Relaxed structures from a DFT study of an N dangling bond (backed by three Ga) near the interface of Si3N4 on the polar faces of GaN

They can include metastable forms and reference structures, such as a clean host or a free molecule. Learned potentials proposed many of the starting structures, and made any amorphous part.

A reaction's end (Ga75H22N146Si50, net moment 1 μB), relaxed in HSE06:
293
Lattice="11.4786 0 0 -0.4415 11.4701 0 -0.2932 -0.2245 23.9293" pbc="T T T"
H 7.219 10.276 0.011
N 10.16 1.208 0.403
N 0.032 6.627 0.525
N 9.18 4.402 0.669
N 1.685 0.421 0.836
N 6.97 1.964 0.801
N 3.827 2.71 0.829
N 0.754 3.559 0.819
N 6.129 4.976 0.753
N 2.16 8.852 0.828
N 10.534 9.627 0.784
N 4.296 11.081 0.766
N 3.054 5.771 0.869
N 8.301 7.353 0.918
N 5.26 8.076 0.892
N 7.407 10.397 0.994
Ga 0.402 1.666 1.346
Ga 8.822 2.502 1.264
Ga 9.23 10.96 1.322
Ga 5.621 3.225 1.442
Ga 10.954 4.879 1.411
Ga 4.742 6.266 1.421
Ga 1.776 7.024 1.365
Ga 10.135 7.832 1.351
Ga 0.833 10.175 1.392
Ga 6.495 0.196 1.48
Ga 3.361 0.894 1.458
Ga 2.561 4.086 1.465
Ga 7.848 5.561 1.458
Ga 3.903 9.325 1.494
Ga 6.996 8.602 1.563
N 8.769 2.497 3.246
N 0.344 1.735 3.324
N 10.96 4.824 3.331
N 1.687 7.084 3.348
N 10.101 7.84 3.31
N 9.21 10.93 3.295
N 6.526 0.204 3.394
N 3.468 0.943 3.401
N 5.652 3.249 3.362
N 2.563 3.995 3.402
N 7.868 5.548 3.373
N 4.81 6.309 3.384
N 3.905 9.361 3.409
N 0.809 10.118 3.361
N 6.994 8.612 3.462
Ga 1.67 0.445 3.99
Ga 10.082 1.229 3.987
Ga 7.006 1.993 3.995
Ga 3.885 2.727 4.037
Ga 0.792 3.501 3.999
Ga 9.204 4.266 3.982
Ga 6.102 5.031 4.028
Ga 3.016 5.801 3.987
Ga -0.058 6.594 4.017
Ga 8.348 7.334 4.022
Ga 2.114 8.855 4.025
Ga 10.525 9.639 3.982
Ga 7.455 10.421 4.018
Ga 5.223 8.078 4.063
Ga 4.329 11.151 4.065
N 10.086 1.22 5.949
N 6.999 1.981 5.944
N 9.209 4.268 5.931
N 3.018 5.799 5.948
N 10.524 9.642 5.939
N 1.684 0.453 5.96
N 3.899 2.738 5.979
N 0.805 3.504 5.953
N 6.11 5.026 5.963
N -0.07 6.576 5.962
N 8.337 7.338 5.96
N 5.222 8.09 5.993
N 2.127 8.869 5.971
N 7.446 10.41 5.963
N 4.339 11.154 6
Ga 6.553 0.2 6.613
Ga 3.44 0.96 6.627
Ga 0.374 1.726 6.625
Ga 8.762 2.488 6.591
Ga 5.666 3.241 6.605
Ga 2.571 4.019 6.604
Ga 10.976 4.783 6.592
Ga 7.881 5.547 6.569
Ga 4.778 6.295 6.604
Ga 1.707 7.08 6.596
Ga 10.099 7.871 6.604
Ga 6.999 8.618 6.583
Ga 3.889 9.364 6.617
Ga 0.805 10.146 6.624
Ga 9.212 10.907 6.612
N 8.755 2.493 8.542
N 10.989 4.787 8.545
N 7.876 5.561 8.505
N 4.785 6.285 8.55
N 1.715 7.083 8.538
N 6.994 8.623 8.526
N 6.544 0.19 8.57
N 3.444 0.962 8.581
N 0.386 1.724 8.598
N 5.663 3.234 8.551
N 2.575 4.015 8.561
N 10.106 7.899 8.553
N 3.89 9.353 8.556
N 0.815 10.145 8.595
N 9.211 10.905 8.573
Ga 9.203 4.297 9.13
Ga -0.057 6.597 9.14
Ga 8.332 7.35 9.124
Ga 5.232 8.078 9.145
Ga 10.084 1.224 9.196
Ga 6.991 1.975 9.192
Ga 3.893 2.746 9.221
Ga 0.83 3.51 9.242
Ga 6.126 5.015 9.162
Ga 3.011 5.796 9.201
Ga 2.131 8.854 9.223
Ga 7.442 10.392 9.193
Ga 4.315 11.136 9.183
Ga 1.704 0.439 9.285
Ga 10.544 9.674 9.284
N 8.344 7.372 11.04
N 10.064 1.239 11.137
N 9.199 4.336 11.056
N 6.142 4.979 11.113
N 3.006 5.799 11.148
N -0.06 6.63 11.062
N 5.247 8.041 11.082
N 4.279 11.086 11.12
N 6.993 1.957 11.16
N 3.896 2.753 11.177
N 0.83 3.526 11.24
N 2.146 8.827 11.181
N 7.43 10.389 11.163
N 1.719 0.425 11.27
N 10.555 9.738 11.32
Ga 6.478 0.152 11.717
Ga 8.774 2.56 11.698
Ga 10.961 4.863 11.651
Ga 7.872 5.618 11.716
Ga 4.798 6.246 11.707
Ga 10.091 7.893 11.732
Ga 7 8.581 11.706
Ga 3.931 9.274 11.749
Ga 0.353 1.71 11.847
Ga 5.667 3.213 11.774
Ga 1.674 7.048 11.816
Ga 3.493 0.959 11.864
Ga 2.605 4.05 11.922
Ga 9.13 10.996 11.861
Ga 0.929 10.1 12.003
H 0.204 1.528 13.393
H 3.774 1.12 13.452
N 6.112 0.003 13.553
N 8.946 2.947 13.551
N 10.799 5.192 13.588
N 8.087 5.767 13.634
N 5.019 6.088 13.603
N 9.996 7.808 13.631
N 6.985 8.269 13.598
N 1.4 7.124 13.743
N 4.061 8.665 13.745
N 2.953 4.272 13.802
N 9.027 -0.001 13.944
N 5.58 3.125 13.874
H -0.012 4.53 14.005
N 1.578 9.807 13.957
H 6.55 3.377 14.091
Si 9.157 4.566 14.078
Si 8.402 7.406 14.149
H 4.267 9.6 14.125
Si 5.498 7.596 14.193
Si -0.219 6.828 14.262
Si 4.557 4.637 14.356
H 0.459 2.658 14.459
Si 2.386 8.329 14.479
H 9.326 10.974 14.486
Si 5.606 1.332 14.575
Si 6.964 11.18 14.623
Si 8.841 1.713 14.712
N 0.563 3.393 15.161
Si 0.911 10.594 15.245
N 7.261 1.373 15.287
Si 2.183 3.908 15.271
N 1.536 0.802 15.499
N 9.21 4.319 15.745
N 10.687 10.645 15.664
N 3.375 2.741 15.85
N 4.665 0.464 15.904
N 10.109 1.834 15.905
N 5.698 7.64 15.905
N 8.471 7.849 15.857
N 6.594 10.169 15.926
N -0.388 6.778 16.013
N 4.709 4.83 16.087
Si 10.621 3.457 16.168
N 2.81 8.034 16.173
Si -0.085 0.804 16.263
Si 3.031 1.176 16.275
H 9.053 5.109 16.355
N 1.954 5.248 16.407
Si 7.041 8.582 16.432
Si 9.811 7.578 16.893
Si 4.383 7.926 16.898
N 1.299 10.029 16.888
Si 5.276 10.862 16.909
Si 4.543 3.341 16.978
H 6.42 2.049 17.06
Si 3.452 5.392 17.2
Si 0.496 5.747 17.152
Si -0.354 10.197 17.284
N 4.252 9.574 17.52
N 11.071 4.213 17.61
Si 2.518 9.162 17.589
N 5.7 2.359 17.718
N 2.598 1.356 17.921
H 6.812 6.058 17.855
N 10.316 8.911 17.925
N -0.13 0.316 17.984
N 9.406 6.434 18.094
N 4.073 6.695 18.1
N 7.089 8.765 18.149
N 6.846 0.118 18.166
N 3.516 4.005 18.204
H 2.039 0.622 18.326
H 8.784 2.14 18.567
N 0.61 6.743 18.586
Si 7.936 6 18.804
Si 2.693 2.729 18.93
Si 7.375 10.36 18.862
Si 10.065 3.893 19.043
Si 5.901 1.273 19.137
N 9.647 2.208 19.099
N 8.36 4.431 19.34
N 2.117 8.846 19.324
Si 10.377 0.69 19.391
Si 10.575 6.516 19.377
N 8.986 10.677 19.464
Si 10.114 9.303 19.62
Si 6.511 8.129 19.713
Si 4.283 6.274 19.815
N 4.989 -0.075 19.949
Si 1.612 7.266 19.928
N 1.329 3.039 19.959
N 3.846 2.28 20.102
N 10.937 4.976 20.072
N 5.439 4.89 20.18
N 2.575 5.863 20.268
N 7.503 6.867 20.256
N 9.9 7.784 20.313
N 4.904 7.923 20.265
N 6.647 9.761 20.309
N 6.423 2.456 20.379
Si 7.118 4.043 20.432
N 2.154 0.321 20.498
Si 1.136 4.662 20.603
N -0.021 9.898 20.569
Si 1.72 10.065 20.559
Si 3.786 0.724 20.794
Si 4.911 3.351 20.758
Si 4.786 9.734 20.788
Si 1.142 1.607 21.029
N 11.005 0.955 21.095
H -0.379 10.711 21.083
N 0.7 7.36 21.535
Si 8.699 7.392 21.469
H 0.156 8.22 21.487
H 7.654 0.934 21.657
N 3.14 9.885 21.656
Si 7.259 10.106 21.91
N 8.361 0.318 22.074
N 7.362 4.287 22.176
N 0.777 4.827 22.311
N 8.207 8.767 22.322
N 4.531 3.614 22.416
N 9.544 6.033 22.352
N 5.527 10.143 22.391
N 4.095 0.937 22.473
Si 9.82 1.256 22.473
N 1.679 2.3 22.522
N 10.119 3.034 22.506
H 5.486 6.122 22.555
Si -0.163 6.234 22.635
Si 8.975 4.401 22.825
Si 5.783 4.727 22.93
Si 4.042 10.81 22.943
Si 3.414 2.398 23.036
Si 0.377 3.349 23.028
H 6.602 1.691 23.714
H 1.92 8.627 23.737
H 10.174 9.392 23.694
H 7.958 7.285 23.839
H 5.005 7.904 23.803
